Relaxed crystal structures

Rb3PS4 (Pnma), relaxed in r2SCAN+rVV10:
{"group": "Pnma", "cell": {"a": 9.243, "b": 10.918, "c": 9.218}, "sites": [["Rb", "4c", 0.1548, 0.25, 0.0916], ["Rb", "8d", 0.0398, 0.5402, 0.2947], ["P", "4c", 0.2228, 0.25, 0.5207], ["S", "4c", 0.0182, 0.25, 0.4321], ["S", "4c", 0.21, 0.25, 0.7424], ["S", "8d", 0.1712, 0.5949, 0.9548]]}

Rb2P2S6 (Immm), relaxed in r2SCAN+rVV10:
{"group": "Immm", "cell": {"a": 8.335, "b": 6.933, "c": 9.224}, "sites": [["Rb", "4f", 0.2369, 0.5, 0], ["P", "4i", 0, 0, 0.16], ["S", "4e", 0.1875, 0, 0], ["S", "8l", 0, 0.2445, 0.2696]]}

Rb3PSe4 (Pnma), relaxed in r2SCAN+rVV10:
{"group": "Pnma", "cell": {"a": 9.58, "b": 11.288, "c": 9.697}, "sites": [["Rb", "4c", 0.151, 0.25, 0.0928], ["Rb", "8d", 0.0424, 0.5411, 0.3007], ["P", "4c", 0.224, 0.25, 0.5241], ["Se", "4c", 0.0138, 0.25, 0.4267], ["Se", "4c", 0.2049, 0.25, 0.7505], ["Se", "8d", 0.1641, 0.5877, 0.9607]]}

Rb6Ba3P4S16 (P-42m), relaxed in r2SCAN+rVV10:
{"group": "P-42m", "cell": {"a": 9.533, "c": 9.144}, "sites": [["Rb", "1a", 0, 0, 0], ["Rb", "1d", 0.5, 0.5, 0], ["Rb", "4n", 0.7081, 0.7081, 0.6316], ["Ba", "1c", 0, 0, 0.5], ["Ba", "2e", 0.5, 0, 0], ["P", "4n", 0.2403, 0.2403, 0.2223], ["S", "4n", 0.3789, 0.3789, 0.3054], ["S", "4n", 0.2496, 0.2496, -0.0026], ["S", "8o", 0.0415, 0.2863, 0.2906]]}

Rb6Ba3P4S16 (I-4c2), relaxed in r2SCAN+rVV10:
{"group": "I-4c2", "cell": {"a": 13.44, "c": 18.302}, "sites": [["Rb", "4a", 0, 0, 0.25], ["Rb", "4c", 0, 0.5, 0.25], ["Rb", "16i", 0.0279, 0.297, 0.0664], ["Ba", "4b", 0, 0, 0], ["Ba", "8e", 0.2407, 0.2407, 0.25], ["P", "16i", 0.0096, 0.2404, 0.861], ["S", "16i", 0.0242, 0.3749, 0.403], ["S", "16i", 0.0206, 0.2519, 0.749], ["S", "16i", 0.1027, 0.1408, 0.3821], ["S", "16i", 0.1389, 0.1885, 0.9057]]}

Rb2LiPS4 (P42/nnm), relaxed in r2SCAN+rVV10:
{"group": "P4_2/nnm", "origin": 1, "cell": {"a": 5.451, "c": 13.095}, "sites": [["Rb", "4e", 0.25, 0.25, 0.25], ["Li", "2b", 0, 0, 0.5], ["P", "2a", 0, 0, 0], ["S", "8m", 0.2149, 0.2149, 0.9065]]}

Rb6Sr3P4S16 (I-4c2), relaxed in r2SCAN+rVV10:
{"group": "I-4c2", "cell": {"a": 13.233, "c": 18.126}, "sites": [["Rb", "4a", 0, 0, 0.25], ["Rb", "4c", 0, 0.5, 0.25], ["Rb", "16i", 0.0312, 0.2956, 0.0666], ["Sr", "4b", 0, 0, 0], ["Sr", "8e", 0.2428, 0.2428, 0.25], ["P", "16i", 0.0156, 0.2414, 0.8611], ["S", "16i", 0.0251, 0.3754, 0.4037], ["S", "16i", 0.0241, 0.2518, 0.7479], ["S", "16i", 0.0941, 0.1359, 0.3849], ["S", "16i", 0.1517, 0.1963, 0.9027]]}

Rb6Sr3P4S16 (I-4), no spin, relaxed in r2SCAN+rVV10:
{"group": "I-4", "cell": {"a": 13.368, "c": 18.194}, "sites": [["Rb", "4e", 0, 0, 0.2702], ["Rb", "2c", 0, 0.5, 0.25], ["Rb", "2d", 0, 0.5, 0.75], ["Rb", "8g", -0.0669, 0.2986, 0.0721], ["Rb", "8g", 0.0697, 0.6849, 0.5737], ["Sr", "2a", 0, 0, 0], ["Sr", "2b", 0, 0, 0.5], ["Sr", "8g", 0.2448, 0.2416, 0.2118], ["P", "8g", -0.0115, 0.2281, 0.8692], ["P", "8g", 0.0128, 0.7559, 0.3573], ["S", "8g", 0.9074, 0.3534, 0.8945], ["S", "8g", 0.0406, 0.252, 0.7645], ["S", "8g", 0.8927, 0.1081, 0.8691], ["S", "8g", 0.0946, 0.2008, 0.9463], ["S", "8g", -0.0356, 0.3786, 0.4044], ["S", "8g", 0.0447, 0.7462, 0.2476], ["S", "8g", 0.1306, 0.1934, 0.3674], ["S", "8g", 0.112, 0.8557, 0.406]]}

Rb4P2S6 (C2/m), relaxed in r2SCAN:
{"group": "C2/m", "cell": {"a": 7.972, "b": 12.411, "c": 8.41, "beta": 108.44}, "sites": [["Rb", "4g", 0, 0.3458, 0], ["Rb", "4h", 0, 0.197, 0.5], ["P", "4i", 0.0544, 0, 0.145], ["S", "4i", 0.8397, 0, 0.2258], ["S", "8j", 0.2029, 0.1353, 0.2139]]}

Rb6Ba3P4S16 (P-4), relaxed in r2SCAN+rVV10:
{"group": "P-4", "cell": {"a": 9.485, "c": 9.165}, "sites": [["Rb", "1a", 0, 0, 0], ["Rb", "1c", 0.5, 0.5, 0], ["Rb", "4h", 0.2458, 0.3663, 0.3686], ["Ba", "1b", 0, 0, 0.5], ["Ba", "2g", 0, 0.5, 0.9768], ["P", "4h", 0.2264, 0.2559, 0.7787], ["S", "4h", 0.0185, 0.2645, 0.7174], ["S", "4h", 0.076, 0.6867, 0.3023], ["S", "4h", 0.2427, 0.254, 0.0028], ["S", "4h", 0.3294, 0.427, 0.7028]]}

Rb6Sr3P4S16 (P-4), no spin, relaxed in r2SCAN+rVV10:
{"group": "P-4", "cell": {"a": 9.379, "c": 9.052}, "sites": [["Rb", "1a", 0, 0, 0], ["Rb", "1c", 0.5, 0.5, 0], ["Rb", "4h", 0.2409, 0.3724, 0.3656], ["Sr", "1b", 0, 0, 0.5], ["Sr", "2g", 0, 0.5, 0.96], ["P", "4h", 0.2211, 0.2596, 0.7798], ["S", "4h", 0.0125, 0.2634, 0.7084], ["S", "4h", 0.0745, 0.6883, 0.2868], ["S", "4h", 0.2272, 0.2696, 0.0065], ["S", "4h", 0.3256, 0.4308, 0.7002]]}
